Relaxed structures from a DFT study of Re on W's site in free-standing monolayer 2H-WSe2

They can include metastable forms and reference structures, such as a clean host or a free molecule. Learned potentials proposed many of the starting structures, and made any amorphous part.

A slab (ReSe162W80, charge -1), relaxed in r2SCAN+rVV10:
243
Lattice="29.6926 0 0 -14.8463 25.7145 0 0 0 19" pbc="T T F"
Se -13.099 24.707 7.721
Se 3.284 1.874 7.839
Se 6.597 1.893 7.832
Se 9.896 1.9 7.837
Se 13.193 1.903 7.836
Se 16.488 1.905 7.836
Se 19.78 1.907 7.836
Se 23.065 1.911 7.837
Se 26.331 1.941 7.821
Se 1.627 4.721 7.834
Se 4.933 4.738 7.842
Se -1.66 4.773 7.804
Se 8.239 4.754 7.837
Se 11.54 4.76 7.837
Se 14.838 4.764 7.837
Se 18.135 4.766 7.837
Se 21.431 4.77 7.836
Se 24.723 4.785 7.837
Se -3.307 7.621 7.838
Se -0.005 7.605 7.842
Se 3.289 7.597 7.837
Se 6.589 7.607 7.837
Se 9.89 7.617 7.837
Se 13.189 7.621 7.837
Se 16.488 7.624 7.837
Se 19.786 7.626 7.837
Se 23.085 7.632 7.836
Se -4.95 10.482 7.835
Se -1.65 10.472 7.835
Se 1.648 10.467 7.836
Se 4.945 10.466 7.838
Se 8.243 10.473 7.837
Se 11.542 10.479 7.837
Se 14.841 10.482 7.837
Se 18.14 10.483 7.837
Se 21.441 10.484 7.836
Se -6.596 13.334 7.836
Se -3.295 13.331 7.836
Se 0.004 13.328 7.837
Se 3.302 13.328 7.837
Se 6.6 13.333 7.837
Se 9.898 13.339 7.837
Se 13.195 13.342 7.837
Se 16.494 13.341 7.837
Se 19.795 13.338 7.837
Se -8.24 16.187 7.835
Se -4.94 16.186 7.836
Se -1.642 16.186 7.836
Se 1.656 16.187 7.836
Se 4.954 16.191 7.837
Se 8.255 16.2 7.838
Se 11.553 16.205 7.837
Se 14.849 16.202 7.837
Se 18.149 16.195 7.837
Se -9.88 19.039 7.834
Se -6.584 19.039 7.836
Se -3.288 19.041 7.835
Se 0.008 19.043 7.836
Se 3.306 19.047 7.837
Se 6.606 19.054 7.836
Se 9.911 19.068 7.837
Se 13.209 19.074 7.842
Se 16.505 19.056 7.832
Se -11.52 21.89 7.843
Se -8.224 21.891 7.831
Se -4.934 21.896 7.836
Se -1.641 21.9 7.836
Se 1.654 21.902 7.836
Se 4.952 21.907 7.835
Se 8.258 21.917 7.842
Se 11.571 21.945 7.834
Se 14.866 21.935 7.839
Se -9.87 24.746 7.843
Se -6.582 24.751 7.833
Se -3.292 24.757 7.835
Se 0.001 24.759 7.836
Se 3.294 24.76 7.835
Se 6.593 24.768 7.838
Se 9.883 24.766 7.804
Se -0.064 1.817 7.919
Se 13.242 24.863 7.919
W 16.492 -0.001 9.501
W 19.783 0.001 9.501
W 26.281 0.074 9.5
W 1.631 2.826 9.5
W 4.944 2.826 9.5
W 8.242 2.848 9.501
W 11.543 2.855 9.501
W 14.84 2.857 9.501
W 18.132 2.86 9.501
W 21.421 2.865 9.5
W 24.707 2.879 9.5
W 27.922 2.918 9.5
W -3.292 5.715 9.5
W -0.017 5.689 9.5
W 3.277 5.689 9.5
W 6.588 5.702 9.501
W 9.889 5.71 9.501
W 13.188 5.715 9.501
W 16.486 5.719 9.501
W 19.783 5.721 9.501
W 23.075 5.731 9.5
W -4.956 8.581 9.501
W -1.656 8.57 9.5
W 1.647 8.562 9.501
W 4.94 8.557 9.501
W 8.239 8.566 9.501
W 11.54 8.573 9.501
W 14.839 8.576 9.501
W 18.137 8.578 9.501
W 21.436 8.582 9.501
W -6.599 11.432 9.501
W -3.298 11.429 9.501
W 0.001 11.423 9.501
W 3.297 11.422 9.501
W 6.595 11.425 9.501
W 9.893 11.431 9.501
W 13.192 11.435 9.501
W 16.491 11.435 9.501
W 19.791 11.434 9.501
W -8.245 14.286 9.501
W -4.944 14.283 9.501
W -1.645 14.282 9.501
W 1.653 14.282 9.501
W 4.951 14.285 9.501
W 8.249 14.291 9.501
W 11.547 14.297 9.501
W 14.846 14.295 9.501
W 18.145 14.29 9.501
W -9.887 17.14 9.501
W -6.589 17.137 9.501
W -3.29 17.138 9.501
W 0.007 17.139 9.501
W 3.304 17.142 9.501
W 6.603 17.149 9.501
W 9.906 17.158 9.501
W 13.202 17.159 9.501
W 16.501 17.153 9.501
W -11.529 19.982 9.5
W -8.23 19.992 9.501
W -4.935 19.992 9.501
W -1.641 19.995 9.501
W 1.655 19.998 9.501
W 4.954 20.003 9.501
W 8.255 20.008 9.501
W 11.558 20.033 9.5
W 14.871 20.021 9.5
W -9.863 22.838 9.5
W -6.582 22.846 9.501
W -13.149 22.907 9.5
W -3.289 22.852 9.501
W 0.005 22.854 9.501
W 3.3 22.856 9.501
W 6.596 22.863 9.5
W 9.911 22.885 9.5
W 13.215 22.889 9.5
Re -14.567 25.555 9.5
W -11.565 25.649 9.5
W -8.223 25.708 9.5
W -4.94 25.707 9.501
W -1.648 25.711 9.501
W 8.251 25.708 9.5
Se -0.064 1.816 11.081
Se 13.243 24.863 11.08
Se 3.284 1.873 11.161
Se 6.596 1.893 11.169
Se 9.896 1.9 11.164
Se 13.193 1.903 11.165
Se 16.488 1.905 11.166
Se 19.78 1.907 11.165
Se 23.065 1.911 11.164
Se 26.331 1.941 11.179
Se 1.627 4.721 11.166
Se 4.933 4.738 11.159
Se -1.66 4.773 11.196
Se 8.239 4.754 11.164
Se 11.54 4.76 11.165
Se 14.838 4.763 11.165
Se 18.135 4.766 11.165
Se 21.431 4.77 11.165
Se 24.724 4.784 11.164
Se -3.307 7.62 11.163
Se -0.005 7.605 11.158
Se 3.288 7.597 11.164
Se 6.589 7.607 11.164
Se 9.889 7.616 11.164
Se 13.189 7.621 11.165
Se 16.488 7.624 11.165
Se 19.786 7.626 11.165
Se 23.085 7.631 11.166
Se -4.95 10.481 11.166
Se -1.65 10.472 11.166
Se 1.648 10.466 11.165
Se 4.945 10.466 11.163
Se 8.243 10.473 11.164
Se 11.542 10.479 11.165
Se 14.841 10.482 11.165
Se 18.14 10.483 11.165
Se 21.441 10.483 11.166
Se -6.596 13.334 11.166
Se -3.295 13.331 11.166
Se 0.004 13.328 11.165
Se 3.302 13.328 11.165
Se 6.6 13.333 11.164
Se 9.898 13.339 11.164
Se 13.195 13.342 11.164
Se 16.494 13.341 11.165
Se 19.795 13.338 11.165
Se -8.24 16.188 11.167
Se -4.94 16.186 11.166
Se -1.642 16.186 11.166
Se 1.656 16.187 11.166
Se 4.955 16.191 11.165
Se 8.255 16.2 11.163
Se 11.553 16.205 11.165
Se 14.849 16.203 11.164
Se 18.149 16.195 11.164
Se -9.88 19.04 11.168
Se -6.584 19.04 11.166
Se -3.288 19.041 11.167
Se 0.008 19.043 11.166
Se 3.306 19.047 11.165
Se 6.606 19.054 11.165
Se 9.911 19.069 11.164
Se 13.209 19.074 11.159
Se 16.505 19.056 11.169
Se -11.52 21.89 11.158
Se -8.224 21.891 11.17
Se -4.934 21.897 11.166
Se -1.641 21.9 11.166
Se 1.654 21.902 11.166
Se 4.952 21.907 11.166
Se 8.258 21.917 11.158
Se 11.572 21.946 11.166
Se 14.866 21.935 11.161
Se -9.871 24.747 11.158
Se -6.582 24.751 11.168
Se -3.292 24.757 11.166
Se 0.001 24.759 11.166
Se 3.295 24.761 11.166
Se 6.594 24.768 11.163
Se 9.883 24.766 11.196
Se -13.099 24.707 11.279
